Relaxed crystal structures

SrLa2Fe2O7 (I4mm), relaxed in r2SCAN+U:
{"group": "I4mm", "cell": {"a": 3.905, "c": 20.406}, "sites": [["Sr", "2a", 0, 0, 0], ["La", "2a", 0, 0, 0.177], ["La", "2a", 0, 0, 0.3654], ["Fe", "2a", 0, 0, 0.5821], ["Fe", "2a", 0, 0, 0.7786], ["O", "2a", 0, 0, 0.4805], ["O", "2a", 0, 0, 0.6829], ["O", "2a", 0, 0, 0.882], ["O", "4b", 0, 0.5, 0.0902], ["O", "4b", 0, 0.5, 0.2814]]}

FeIrO4 (P21/c), relaxed in r2SCAN+U:
{"group": "P2_1/c", "cell": {"a": 5.524, "b": 4.522, "c": 5.46, "beta": 111.46}, "sites": [["Fe", "2a", 0, 0, 0], ["Ir", "2d", 0.5, 0, 0.5], ["O", "4e", 0.8415, 0.3083, 0.1472], ["O", "4e", 0.354, 0.2949, 0.6594]]}

BiFeO3 (Ima2), relaxed in r2SCAN+U:
{"group": "Ima2", "cell": {"a": 7.746, "b": 5.674, "c": 5.737}, "sites": [["Fe", "4a", 0, 0, 0.03], ["Bi", "4b", 0.25, 0.5156, 0.0962], ["O", "4b", 0.25, 0.0685, -0.0293], ["O", "8c", 0.9581, 0.2619, 0.2426]]}
